Relaxed structures: R-3m RbLaS2(10-14) on I4/mmm Ca4P2O(001)

1 cell of RbLaS2(10-14) on 2 of Ca4P2O(001), with [1-210] along [010]; the film is strained by +4.4% and −1.3% in the plane and −0.4% along its normal. The learned potential PET-MAD placed the film on the substrate, for up to three pairs of terminations. DFT then relaxed up to 6 Å on each side of the interface, with the rest of the substrate held and the rest of the film rigid, and the same atoms of each slab alone.

The interface (24 Ca, 6 La, 6 O, 12 P, 6 Rb and 12 S atoms), relaxed in r2SCAN+rVV10:
66
Lattice="4.4829 0 0 0 8.9659 0 0 0 51.84" pbc="T T F"
Ca 0.003 0.005 6.731
Ca 0.003 4.488 6.731
P 2.236 2.239 7.18
P 2.236 6.722 7.18
Ca 4.48 2.241 9.245
Ca 2.239 4.482 9.242
O 4.482 4.481 9.201
Ca 4.48 6.724 9.245
Ca 2.239 8.965 9.242
O 4.482 8.964 9.201
P 2.241 2.241 11.301
P 2.241 6.724 11.301
Ca 0 0 11.861
Ca 0 4.483 11.861
Ca 2.241 2.241 14.164
Ca 2.241 6.724 14.164
P 0 0 14.723
P 0 4.483 14.723
Ca 2.241 0 16.764
Ca 0 2.241 16.764
O 2.241 2.241 16.764
Ca 2.241 4.483 16.764
Ca 0 6.724 16.764
O 2.241 6.724 16.764
P 0 0 18.805
P 0 4.483 18.805
Ca 2.241 2.241 19.365
Ca 2.241 6.724 19.365
Ca 0 0 21.668
Ca 0 4.483 21.668
P 2.241 2.241 22.227
P 2.241 6.724 22.227
Ca 0 2.237 24.243
Ca 2.242 0.008 24.276
O 0.001 4.489 24.283
Ca 2.242 4.476 24.264
Ca 0 6.729 24.301
O 0.001 8.962 24.277
P 2.242 2.234 26.267
P 2.242 6.748 26.383
Ca 0.002 4.389 26.806
Ca 0.002 0.079 26.851
La 2.244 6.665 29.429
S 0.002 4.817 29.478
Rb 2.244 2.269 29.641
S 0.002 8.652 29.627
S 2.244 6.818 32.365
La 0.003 8.685 32.597
Rb 0.003 4.239 32.667
S 2.244 1.629 32.833
S 0.004 8.745 35.499
La 2.244 1.693 35.706
Rb 2.243 6.178 35.707
S 0 3.611 35.913
S 2.246 1.785 38.603
La 0.002 3.699 38.81
Rb 0.002 8.184 38.811
S 2.241 5.617 39.017
S 0 3.772 41.717
Rb 2.241 1.235 41.893
La 2.242 5.66 41.922
S 4.479 7.626 42.046
S 2.243 5.846 44.767
La 4.48 7.822 44.809
S 2.238 0.601 45.122
Rb 0.001 3.233 45.094

The strained slab of R-3m RbLaS2(10-14) alone (6 La, 6 Rb and 12 S atoms), relaxed in r2SCAN+rVV10:
24
Lattice="4.4829 0 0 0 8.9659 0 0 0 28.8" pbc="T T F"
Rb 2.248 2.192 6.531
S 0.005 4.827 6.535
La 2.246 6.589 6.827
S 0.005 8.547 6.864
S 2.246 6.785 9.598
La 0.005 8.734 9.73
Rb 0.005 4.198 9.771
S 2.247 1.652 9.936
S 0.008 8.771 12.642
La 2.247 1.719 12.848
Rb 2.247 6.204 12.849
S 0.003 3.638 13.056
S 2.249 1.811 15.746
La 0.006 3.725 15.953
Rb 0.005 8.21 15.953
S 2.245 5.644 16.16
S 0.003 3.798 18.859
Rb 2.245 1.261 19.036
La 2.245 5.686 19.065
S 4.482 7.652 19.189
S 2.246 5.872 21.91
La 0 7.848 21.951
Rb 0.004 3.259 22.237
S 2.241 0.627 22.265
